Relaxed structures: In0.375Al0.625As0.875Sb0.125/In0.4375Ga0.5625Sb on InAs(110)

Each layer is strained to the substrate's lattice, and an alloy is one quasirandom cell.

Bulk In0.375Al0.625As0.875Sb0.125, strained in its (110) plane (10 Al, 14 As, 6 In and 2 Sb atoms), relaxed in r2SCAN+rVV10:
32
Lattice="8.6069 0 0 0 12.172 0 0 0 8.1534" pbc="T T T"
Al 4.333 5.917 0.921
In 8.58 5.926 0.945
In 4.334 0.054 0.998
In 8.567 0.057 1.001
As 6.346 4.42 0.998
As 2.26 4.461 0.994
As 6.448 10.557 0.973
As 2.147 10.731 0.968
Sb 4.395 7.501 3.05
As 8.597 1.741 3.059
Al 2.184 3.069 3.092
Al 6.428 3.058 3.093
In 2.195 9.219 3.088
Al 6.415 9.242 3.082
As 4.319 1.628 3.162
Sb 8.522 7.621 3.154
Al 4.329 0.067 5.115
In 8.575 0.055 5.111
As 6.455 4.531 5.126
As 2.153 4.569 5.13
As 6.338 10.664 5.136
As 2.263 10.838 5.145
Al 4.333 5.936 5.189
Al 8.576 5.947 5.188
As 4.321 1.641 7.026
As 8.507 7.588 7.035
As 8.596 1.748 7.133
Al 2.182 3.033 7.106
Al 6.431 3.028 7.105
As 4.403 7.479 7.133
In 2.181 9.037 7.098
Al 6.424 9.048 7.102

A superlattice of the two layers (20 Al, 28 As, 18 Ga, 26 In and 36 Sb atoms), relaxed in r2SCAN:
128
Lattice="8.6069 0 0 0 12.172 0 0 0 34.5271" pbc="T T T"
Al 4.331 5.831 0.922
In 8.587 5.87 0.943
In 8.564 0.017 1.016
As 2.25 4.435 1.027
As 6.361 4.391 0.983
As 2.151 10.738 0.998
In 4.339 0.018 1.063
As 6.449 10.572 1.055
Sb 4.403 7.453 3.031
As 8.599 1.72 3.05
Al 2.183 3.029 3.101
Al 6.431 3.021 3.079
Sb 8.519 7.581 3.143
In 2.199 9.16 3.067
Al 6.415 9.193 3.102
As 4.32 1.614 3.189
Al 4.329 0.033 5.122
In 8.579 0.018 5.098
As 2.153 4.54 5.125
As 6.457 4.499 5.113
As 6.337 10.63 5.137
As 2.267 10.796 5.121
Al 4.335 5.901 5.185
Al 8.577 5.913 5.184
As 4.321 1.607 7.029
As 8.507 7.552 7.034
As 8.598 1.71 7.125
Al 2.181 3.002 7.093
Al 6.433 2.995 7.094
As 4.404 7.444 7.133
In 2.182 9.005 7.085
Al 6.425 9.011 7.09
In 4.335 0.015 9.149
As 2.26 4.43 9.127
As 6.35 4.387 9.142
Al 4.335 5.882 9.08
In 8.582 5.9 9.108
As 6.45 10.521 9.102
As 2.148 10.689 9.117
In 8.57 0.02 9.154
As 8.599 1.699 11.22
Al 2.184 3.028 11.207
Al 6.429 3.015 11.23
Sb 4.398 7.457 11.228
In 2.196 9.178 11.24
Al 6.415 9.204 11.196
As 4.318 1.593 11.308
Sb 8.519 7.581 11.332
As 2.154 4.527 13.226
As 6.336 10.64 13.223
Al 4.328 0.025 13.256
In 8.578 0.011 13.283
As 6.458 4.483 13.266
As 2.266 10.803 13.298
Al 4.334 5.87 13.37
Al 8.58 5.88 13.359
Al 6.424 8.952 15.095
As 4.318 1.611 15.16
Al 2.184 2.976 15.16
Al 6.434 2.971 15.224
As 8.507 7.556 15.171
In 2.192 8.96 15.209
As 8.606 1.721 15.303
As 4.414 7.444 15.291
In 4.348 0.115 17.336
Sb 2.242 4.546 17.317
Sb 6.458 10.494 17.268
In 8.56 0.124 17.392
Ga 4.351 6.105 17.4
In 8.571 6.143 17.399
Sb 2.148 10.623 17.444
Sb 6.377 4.436 17.475
Sb 4.31 7.438 19.721
Sb 4.394 1.51 19.782
Sb 8.501 1.538 19.813
In 2.158 3.146 19.752
Ga 6.431 3.124 19.79
Sb 0.001 7.52 19.83
In 2.183 9.195 19.813
In 6.433 9.207 19.756
Ga 4.338 0.126 22.018
Ga 8.56 0.121 22.042
Sb 6.446 4.566 22.014
Ga 4.335 6.107 22.016
Ga 8.565 6.095 22.026
Sb 2.159 10.863 22.03
Sb 2.151 4.669 22.1
Sb 6.434 10.739 22.11
Sb 4.305 1.635 24.168
Sb 8.605 1.663 24.187
Ga 2.169 3.138 24.236
Ga 6.439 3.134 24.245
Sb 8.511 7.62 24.157
In 2.179 9.179 24.241
Ga 6.426 9.161 24.233
Sb 4.398 7.525 24.259
In 4.345 0.123 26.519
In 8.559 0.13 26.52
Sb 2.233 4.539 26.474
Ga 4.346 6.071 26.508
In 8.576 6.125 26.511
Sb 6.454 10.532 26.475
Sb 6.385 4.442 26.57
Sb 2.146 10.659 26.576
Sb 4.305 7.423 28.809
Sb 4.398 1.527 28.938
Sb 8.499 1.555 28.92
Ga 6.432 3.135 28.904
In 2.159 3.151 28.93
Sb 0.003 7.513 28.927
In 2.184 9.18 28.911
In 6.427 9.184 28.935
Ga 4.34 0.112 31.146
Ga 8.557 0.115 31.128
Sb 6.445 4.583 31.138
Ga 4.334 6.137 31.112
Ga 8.566 6.121 31.131
Sb 2.156 10.846 31.136
Sb 2.152 4.682 31.29
Sb 6.438 10.715 31.304
Sb 4.308 1.617 33.29
Sb 8.601 1.649 33.272
Sb 8.514 7.617 33.285
Ga 2.171 3.138 33.448
Ga 6.436 3.134 33.377
Sb 4.39 7.531 33.36
In 2.172 9.218 33.404
Ga 6.431 9.2 33.511
